Relaxed structures: P-4m2 InGaP2(100) [zincblende (110)] on I-42d ZnGeP2(101)

3 cells of InGaP2(100) on 2 of ZnGeP2(101), with [001] along [010]; the film is strained by +0.2% and −4.9% in the plane and +2.3% along its normal. The learned potential PET-MAD placed the film on the substrate, for up to three pairs of terminations. DFT then relaxed up to 6 Å on each side of the interface, with the rest of the substrate held and the rest of the film rigid, and the same atoms of each slab alone.

The interface (18 Ga, 20 Ge, 18 In, 76 P and 20 Zn atoms), relaxed in r2SCAN+rVV10:
152
Lattice="5.4322 0 0 0 11.9834 0 0 0 61.44" pbc="T T F"
P 2.007 6.754 6.802
Zn 2.531 9.034 7.529
P 1.406 11.154 7.578
Zn 4.591 2.889 7.688
P 3.673 5.382 7.719
Ge 2.895 1.027 8.217
Ge 0.174 6.795 8.379
P 1.255 2.698 8.928
P 4.349 8.726 8.923
Ge 0.152 10.628 9.499
Ge 2.549 4.549 9.638
P 4.056 0.311 10.159
P 1.301 6.333 10.335
Zn 2.799 8.162 10.729
Zn 5.399 2.097 10.81
P 4.012 3.922 11.37
P 1.373 9.944 11.39
Zn 2.731 11.73 12
Zn 5.36 5.715 12.068
P 1.358 1.569 12.631
P 4.074 7.561 12.631
Ge 2.716 3.365 13.216
Ge 0 9.356 13.216
P 1.381 5.17 13.821
P 4.097 11.162 13.821
Ge 0 0.984 14.427
Ge 2.716 6.976 14.427
P 4.074 2.78 15.011
P 1.358 8.772 15.011
Zn 0 4.596 15.637
Zn 2.716 10.588 15.637
P 1.335 0.41 16.242
P 4.051 6.402 16.242
Zn 2.716 2.216 16.848
Zn 0 8.207 16.848
P 1.358 4.032 17.473
P 4.074 10.024 17.473
Ge 2.716 5.827 18.058
Ge 0 11.819 18.058
P 4.097 1.641 18.663
P 1.381 7.633 18.663
Ge 0 3.447 19.269
Ge 2.716 9.439 19.269
P 4.074 5.242 19.853
P 1.358 11.234 19.853
Zn 2.716 1.067 20.479
Zn 0 7.058 20.479
P 1.335 2.873 21.084
P 4.051 8.864 21.084
Zn 2.716 4.678 21.689
Zn 0 10.67 21.689
P 4.074 0.503 22.315
P 1.358 6.494 22.315
Ge 0 2.298 22.9
Ge 2.716 8.29 22.9
P 4.097 4.104 23.505
P 1.381 10.095 23.505
Ge 0 5.909 24.11
Ge 2.716 11.901 24.11
P 1.358 1.713 24.695
P 4.074 7.705 24.695
Zn 2.7 3.534 25.278
Zn 5.424 9.518 25.341
P 1.378 5.359 25.898
P 4.023 11.29 25.986
Zn 5.431 1.118 26.489
Zn 2.687 7.21 26.552
P 4.098 2.966 27.047
P 1.258 8.953 27.263
Ge 5.429 4.766 27.652
Ge 2.646 10.701 27.83
P 1.383 0.608 28.298
P 4.209 6.651 28.292
Ge 2.782 2.407 28.851
Ge 0.126 8.325 29.238
P 1.431 4.222 29.385
P 4.066 10.168 29.727
Zn 5.27 0.155 30.006
Zn 3.19 5.651 30.011
P 4.189 2.118 30.665
In 1.367 7.805 31.65
P 3.091 9.719 31.713
In 1.054 3.659 31.903
In 1.355 11.596 31.889
P 2.716 1.733 32.22
P 2.667 5.692 32.187
P 5.43 7.863 33.844
P 5.227 3.855 34.043
Ga 4.063 5.918 34.042
Ga 4.207 9.862 33.952
P 5.409 11.855 34.025
Ga 4.045 1.827 34.153
In 1.371 3.863 36.012
In 1.353 7.851 35.997
P 2.92 9.805 35.985
P 2.82 1.828 36.13
P 2.872 5.869 36.077
In 1.387 11.771 36.072
Ga 4.106 1.847 38.084
P 5.358 3.843 38.087
Ga 4.106 5.842 38.084
P 5.358 7.837 38.087
Ga 4.106 9.836 38.084
P 5.358 11.832 38.087
P 2.882 1.858 40.122
In 1.385 3.853 40.124
P 2.882 5.853 40.122
In 1.385 7.848 40.124
P 2.882 9.847 40.122
In 1.385 11.842 40.124
Ga 4.106 1.847 42.159
P 5.358 3.843 42.161
Ga 4.106 5.842 42.159
P 5.358 7.837 42.161
Ga 4.106 9.836 42.159
P 5.358 11.832 42.161
P 2.882 1.858 44.197
In 1.385 3.853 44.199
P 2.882 5.853 44.197
In 1.385 7.848 44.199
P 2.882 9.847 44.197
In 1.385 11.842 44.199
Ga 4.106 1.847 46.234
P 5.358 3.843 46.236
Ga 4.106 5.842 46.234
P 5.358 7.837 46.236
Ga 4.106 9.836 46.234
P 5.358 11.832 46.236
P 2.882 1.858 48.272
In 1.385 3.853 48.273
P 2.882 5.853 48.272
In 1.385 7.848 48.273
P 2.882 9.847 48.272
In 1.385 11.842 48.273
Ga 4.125 1.858 50.269
P 5.39 3.855 50.343
Ga 4.125 5.853 50.269
P 5.39 7.849 50.343
Ga 4.125 9.847 50.269
P 5.39 11.844 50.343
P 2.872 1.857 52.28
P 2.872 5.852 52.28
P 2.872 9.846 52.28
In 1.369 3.854 52.471
In 1.369 7.849 52.471
In 1.369 11.843 52.471
Ga 4.466 1.857 53.973
Ga 4.466 5.852 53.973
Ga 4.466 9.846 53.973
P 0.062 3.853 54.678
P 0.062 7.848 54.678
P 0.062 11.842 54.678

The strained slab of P-4m2 InGaP2(100) [zincblende (110)] alone (18 Ga, 18 In and 36 P atoms), relaxed in r2SCAN+rVV10:
72
Lattice="5.4322 0 0 0 11.9834 0 0 0 36" pbc="T T F"
P 3.106 1.838 6.554
P 3.107 5.833 6.554
P 3.107 9.827 6.554
In 1.754 3.836 7.091
In 1.754 7.83 7.091
In 1.754 11.825 7.091
Ga 4.077 1.837 8.719
Ga 4.077 5.832 8.719
Ga 4.077 9.826 8.719
P 5.352 3.834 8.767
P 5.352 7.829 8.768
P 5.352 11.823 8.767
P 2.891 1.836 10.801
In 1.382 3.833 10.826
P 2.891 5.83 10.801
In 1.382 7.828 10.826
P 2.891 9.825 10.801
In 1.382 11.822 10.826
Ga 4.092 1.832 12.847
P 5.344 3.828 12.849
Ga 4.092 5.826 12.847
P 5.344 7.822 12.849
Ga 4.092 9.821 12.847
P 5.344 11.816 12.849
P 2.868 1.843 14.885
In 1.371 3.838 14.886
P 2.868 5.838 14.885
In 1.371 7.832 14.886
P 2.868 9.832 14.885
In 1.371 11.827 14.886
Ga 4.092 1.832 16.922
P 5.344 3.828 16.924
Ga 4.092 5.826 16.922
P 5.344 7.822 16.924
Ga 4.092 9.821 16.922
P 5.344 11.816 16.924
P 2.868 1.843 18.959
In 1.371 3.838 18.961
P 2.868 5.838 18.959
In 1.371 7.832 18.961
P 2.868 9.832 18.959
In 1.371 11.827 18.961
Ga 4.092 1.832 20.996
P 5.344 3.828 20.998
Ga 4.092 5.826 20.996
P 5.344 7.822 20.998
Ga 4.092 9.821 20.996
P 5.344 11.816 20.998
P 2.868 1.843 23.034
In 1.371 3.838 23.036
P 2.868 5.838 23.034
In 1.371 7.832 23.036
P 2.868 9.832 23.034
In 1.371 11.827 23.036
Ga 4.111 1.843 25.032
Ga 4.111 5.837 25.032
Ga 4.111 9.832 25.032
P 5.376 3.84 25.106
P 5.376 7.834 25.106
P 5.376 11.829 25.106
P 2.857 1.842 27.042
P 2.857 5.836 27.042
P 2.857 9.831 27.042
In 1.354 3.839 27.233
In 1.354 7.833 27.233
In 1.354 11.828 27.233
Ga 4.452 1.842 28.735
Ga 4.452 5.837 28.735
Ga 4.452 9.831 28.735
P 0.048 3.838 29.441
P 0.048 7.832 29.441
P 0.048 11.827 29.441

The interface (18 Ga, 20 Ge, 18 In, 76 P and 20 Zn atoms), relaxed in r2SCAN+rVV10:
152
Lattice="5.4322 0 0 0 11.9834 0 0 0 61.44" pbc="T T F"
P 1.011 7.605 6.583
Zn 2.644 6.194 7.031
Zn 2.305 9.184 7.741
P 1.198 11.241 7.913
P 4.215 4.929 7.985
Ge 0.012 6.86 8.553
Ge 2.424 0.824 9.033
P 1.332 2.78 8.989
P 4.071 8.677 9.19
Ge 2.743 4.485 9.774
Ge 5.394 10.492 9.762
P 1.361 6.287 10.389
P 4.113 0.335 10.457
Zn 0.044 2.201 10.954
Zn 2.695 8.111 11.014
P 4.055 3.945 11.62
P 1.313 9.929 11.601
Zn 0.005 5.746 12.206
Zn 2.692 11.718 12.254
P 1.358 1.569 12.841
P 4.074 7.561 12.841
Ge 2.716 3.365 13.426
Ge 0 9.356 13.426
P 1.381 5.17 14.031
P 4.097 11.162 14.031
Ge 0 0.984 14.637
Ge 2.716 6.976 14.637
P 4.074 2.78 15.222
P 1.358 8.772 15.222
Zn 0 4.596 15.847
Zn 2.716 10.588 15.847
P 1.335 0.41 16.452
P 4.051 6.402 16.452
Zn 2.716 2.216 17.058
Zn 0 8.207 17.058
P 1.358 4.032 17.683
P 4.074 10.024 17.683
Ge 2.716 5.827 18.268
Ge 0 11.819 18.268
P 4.097 1.641 18.873
P 1.381 7.633 18.873
Ge 0 3.447 19.479
Ge 2.716 9.439 19.479
P 4.074 5.242 20.064
P 1.358 11.234 20.064
Zn 2.716 1.067 20.689
Zn 0 7.058 20.689
P 1.335 2.873 21.294
P 4.051 8.864 21.294
Zn 2.716 4.678 21.9
Zn 0 10.67 21.9
P 4.074 0.503 22.525
P 1.358 6.494 22.525
Ge 0 2.298 23.11
Ge 2.716 8.29 23.11
P 4.097 4.104 23.715
P 1.381 10.095 23.715
Ge 0 5.909 24.321
Ge 2.716 11.901 24.321
P 1.358 1.713 24.905
P 4.074 7.705 24.905
Zn 2.647 3.588 25.465
Zn 0.044 9.473 25.582
P 1.329 5.427 26.125
P 4.041 11.258 26.142
Zn 5.424 1.074 26.674
Zn 2.785 7.145 26.907
P 4.144 2.978 27.123
P 1.336 8.899 27.539
Ge 5.375 4.811 27.872
Ge 2.72 10.708 27.991
P 1.371 0.542 28.474
Ge 2.73 2.392 28.81
P 4.063 6.493 28.925
P 1.56 4.288 29.382
Ge 0.047 8.296 29.454
P 4.105 10.172 29.837
Zn 0 0.062 30.317
P 3.995 1.866 30.581
Zn 0.089 3.424 30.901
In 2.628 5.836 31.493
P 1.077 7.884 31.643
In 2.644 9.865 31.956
P 1.115 11.802 32.332
In 2.524 1.834 32.555
P 1.298 3.987 32.69
P 3.978 5.9 33.906
Ga 5.307 7.807 34.064
P 4.043 9.784 34.078
Ga 5.329 11.766 34.302
P 4.17 1.844 34.398
Ga 5.266 3.952 34.433
In 2.666 5.909 36.135
P 1.062 7.831 36.166
In 2.637 9.773 36.197
In 2.547 1.848 36.289
P 1.133 11.773 36.299
P 1.142 3.92 36.362
P 4.05 1.848 38.288
Ga 5.302 3.847 38.286
P 4.05 5.842 38.288
Ga 5.302 7.841 38.286
P 4.05 9.837 38.288
Ga 5.302 11.836 38.286
In 2.591 1.858 40.326
P 1.094 3.858 40.324
In 2.591 5.853 40.326
P 1.094 7.852 40.324
In 2.591 9.847 40.326
P 1.094 11.847 40.324
P 4.05 1.848 42.363
Ga 5.302 3.847 42.361
P 4.05 5.842 42.363
Ga 5.302 7.841 42.361
P 4.05 9.837 42.363
Ga 5.302 11.836 42.361
In 2.591 1.858 44.401
P 1.094 3.858 44.399
In 2.591 5.853 44.401
P 1.094 7.852 44.399
In 2.591 9.847 44.401
P 1.094 11.847 44.399
P 4.05 1.848 46.438
Ga 5.302 3.847 46.436
P 4.05 5.842 46.438
Ga 5.302 7.841 46.436
P 4.05 9.837 46.438
Ga 5.302 11.836 46.436
In 2.591 1.858 48.475
P 1.094 3.858 48.473
In 2.591 5.853 48.475
P 1.094 7.852 48.473
In 2.591 9.847 48.475
P 1.094 11.847 48.473
P 4.017 1.86 50.545
Ga 5.282 3.857 50.471
P 4.017 5.854 50.545
Ga 5.282 7.852 50.471
P 4.017 9.849 50.545
Ga 5.282 11.846 50.471
P 1.104 3.856 52.482
P 1.104 7.851 52.482
P 1.104 11.845 52.482
In 2.607 1.859 52.672
In 2.607 5.854 52.672
In 2.607 9.848 52.672
Ga 4.941 3.857 54.175
Ga 4.941 7.851 54.175
Ga 4.941 11.846 54.175
P 3.913 1.858 54.88
P 3.913 5.853 54.88
P 3.913 9.847 54.88

The interface (18 Ga, 20 Ge, 18 In, 76 P and 20 Zn atoms), relaxed in r2SCAN+rVV10:
152
Lattice="5.4322 0 0 0 11.9834 0 0 0 61.44" pbc="T T F"
P 2.007 6.754 6.899
Zn 2.531 9.034 7.625
P 1.406 11.154 7.675
Zn 4.591 2.889 7.785
P 3.673 5.382 7.816
Ge 2.895 1.027 8.314
Ge 0.174 6.795 8.476
P 1.255 2.698 9.026
P 4.349 8.726 9.02
Ge 0.152 10.628 9.596
Ge 2.549 4.549 9.735
P 4.056 0.311 10.256
P 1.301 6.333 10.432
Zn 2.799 8.162 10.826
Zn 5.399 2.097 10.907
P 4.012 3.922 11.467
P 1.373 9.944 11.487
Zn 2.731 11.73 12.097
Zn 5.36 5.715 12.165
P 1.358 1.569 12.728
P 4.074 7.561 12.728
Ge 2.716 3.365 13.313
Ge 0 9.356 13.313
P 1.381 5.17 13.918
P 4.097 11.162 13.918
Ge 0 0.984 14.524
Ge 2.716 6.976 14.524
P 4.074 2.78 15.108
P 1.358 8.772 15.108
Zn 0 4.596 15.734
Zn 2.716 10.588 15.734
P 1.335 0.41 16.339
P 4.051 6.402 16.339
Zn 2.716 2.216 16.945
Zn 0 8.207 16.945
P 1.358 4.032 17.57
P 4.074 10.024 17.57
Ge 2.716 5.827 18.155
Ge 0 11.819 18.155
P 4.097 1.641 18.76
P 1.381 7.633 18.76
Ge 0 3.447 19.366
Ge 2.716 9.439 19.366
P 4.074 5.242 19.95
P 1.358 11.234 19.95
Zn 2.716 1.067 20.576
Zn 0 7.058 20.576
P 1.335 2.873 21.181
P 4.051 8.864 21.181
Zn 2.716 4.678 21.787
Zn 0 10.67 21.787
P 4.074 0.503 22.412
P 1.358 6.494 22.412
Ge 0 2.298 22.997
Ge 2.716 8.29 22.997
P 4.097 4.104 23.602
P 1.381 10.095 23.602
Ge 0 5.909 24.208
Ge 2.716 11.901 24.208
P 1.358 1.713 24.793
P 4.074 7.705 24.793
Zn 2.688 3.546 25.345
Zn 0.016 9.502 25.469
P 1.383 5.351 26.005
P 4.027 11.283 26.067
Zn 5.409 1.118 26.581
Zn 2.675 7.224 26.638
P 4.069 2.982 27.105
P 1.269 8.952 27.434
Ge 5.427 4.751 27.769
Ge 2.662 10.722 27.912
P 4.28 6.696 28.316
P 1.339 0.569 28.394
Ge 2.712 2.388 28.872
Ge 0.146 8.321 29.455
P 1.34 4.139 29.569
Zn 3.082 5.621 29.832
P 4.061 10.202 29.81
Zn 5.283 0.193 30.2
P 4.185 2.225 30.584
P 2.844 9.948 31.673
Ga 1.477 7.967 31.781
P 2.742 5.986 32.023
Ga 1.356 11.914 31.967
P 2.705 1.914 32.131
Ga 1.513 3.965 32.119
P 0.354 8.055 33.914
In 4.223 10.006 33.875
In 4.257 6.08 34.013
In 4.229 1.937 34.115
P 0.206 3.994 34.061
P 0.339 11.949 34.109
P 2.774 6.01 36.044
Ga 1.518 8.009 36.036
P 2.814 9.971 35.994
P 2.733 1.984 36.103
Ga 1.512 4.005 36.056
Ga 1.518 11.94 36.112
P 0.291 0.004 38.098
In 4.226 1.999 38.1
P 0.291 3.998 38.098
In 4.226 5.993 38.1
P 0.291 7.993 38.098
In 4.226 9.988 38.1
P 2.767 1.988 40.137
Ga 1.515 3.987 40.135
P 2.767 5.983 40.137
Ga 1.515 7.982 40.135
P 2.767 9.977 40.137
Ga 1.515 11.976 40.135
P 0.291 0.004 42.173
In 4.226 1.999 42.175
P 0.291 3.998 42.173
In 4.226 5.993 42.175
P 0.291 7.993 42.173
In 4.226 9.988 42.175
P 2.767 1.988 44.212
Ga 1.515 3.987 44.21
P 2.767 5.983 44.212
Ga 1.515 7.982 44.21
P 2.767 9.977 44.212
Ga 1.515 11.976 44.21
P 0.291 0.004 46.248
In 4.226 1.999 46.249
P 0.291 3.998 46.248
In 4.226 5.993 46.249
P 0.291 7.993 46.248
In 4.226 9.988 46.249
P 2.767 1.988 48.286
Ga 1.515 3.987 48.285
P 2.767 5.983 48.286
Ga 1.515 7.982 48.285
P 2.767 9.977 48.286
Ga 1.515 11.976 48.285
In 4.24 1.992 50.299
P 0.314 3.989 50.329
In 4.24 5.987 50.299
P 0.314 7.984 50.329
In 4.24 9.981 50.299
P 0.314 11.978 50.329
P 2.782 1.991 52.362
Ga 1.516 3.989 52.403
P 2.782 5.985 52.362
Ga 1.516 7.983 52.403
P 2.782 9.98 52.362
Ga 1.516 11.978 52.403
In 4.619 1.992 54.032
In 4.619 5.987 54.032
In 4.619 9.981 54.032
P 0.532 3.989 54.577
P 0.532 7.983 54.577
P 0.532 11.977 54.577

The strained slab of P-4m2 InGaP2(100) [zincblende (110)] alone (18 Ga, 18 In and 36 P atoms), relaxed in r2SCAN+rVV10:
72
Lattice="5.4322 0 0 0 11.9834 0 0 0 36" pbc="T T F"
P 2.879 1.997 6.541
P 2.88 5.991 6.541
P 2.88 9.985 6.541
Ga 1.869 -0.001 7.268
Ga 1.869 3.994 7.268
Ga 1.869 7.988 7.268
In 4.184 1.996 8.747
In 4.184 5.991 8.747
In 4.184 9.985 8.747
P 0.259 -0.001 8.953
P 0.259 3.994 8.953
P 0.259 7.988 8.953
P 2.784 1.994 10.881
P 2.784 5.989 10.881
P 2.784 9.983 10.881
Ga 1.517 3.992 10.963
Ga 1.517 7.986 10.963
Ga 1.517 11.98 10.963
In 4.209 1.992 12.962
P 0.274 3.992 12.96
In 4.209 5.987 12.962
P 0.274 7.986 12.96
In 4.209 9.981 12.962
P 0.274 11.981 12.96
P 2.75 1.982 14.999
Ga 1.498 3.981 14.998
P 2.75 5.976 14.999
Ga 1.498 7.975 14.998
P 2.75 9.971 14.999
Ga 1.498 11.97 14.998
In 4.209 1.992 17.037
P 0.274 3.992 17.035
In 4.209 5.987 17.037
P 0.274 7.986 17.035
In 4.209 9.981 17.037
P 0.274 11.981 17.035
P 2.75 1.982 19.074
Ga 1.498 3.981 19.072
P 2.75 5.976 19.074
Ga 1.498 7.975 19.072
P 2.75 9.971 19.074
Ga 1.498 11.97 19.072
In 4.209 1.992 21.112
P 0.274 3.992 21.11
In 4.209 5.987 21.112
P 0.274 7.986 21.11
In 4.209 9.981 21.112
P 0.274 11.981 21.11
P 2.75 1.982 23.149
Ga 1.498 3.981 23.147
P 2.75 5.976 23.149
Ga 1.498 7.975 23.147
P 2.75 9.971 23.149
Ga 1.498 11.97 23.147
In 4.222 1.986 25.162
P 0.297 3.983 25.192
In 4.222 5.98 25.162
P 0.297 7.977 25.192
In 4.222 9.975 25.162
P 0.297 11.972 25.192
P 2.765 1.984 27.225
P 2.765 5.979 27.225
P 2.765 9.973 27.225
Ga 1.498 3.982 27.265
Ga 1.498 7.977 27.265
Ga 1.498 11.971 27.265
In 4.602 1.986 28.894
In 4.602 5.98 28.894
In 4.602 9.975 28.894
P 0.514 3.982 29.44
P 0.514 7.977 29.44
P 0.514 11.971 29.44
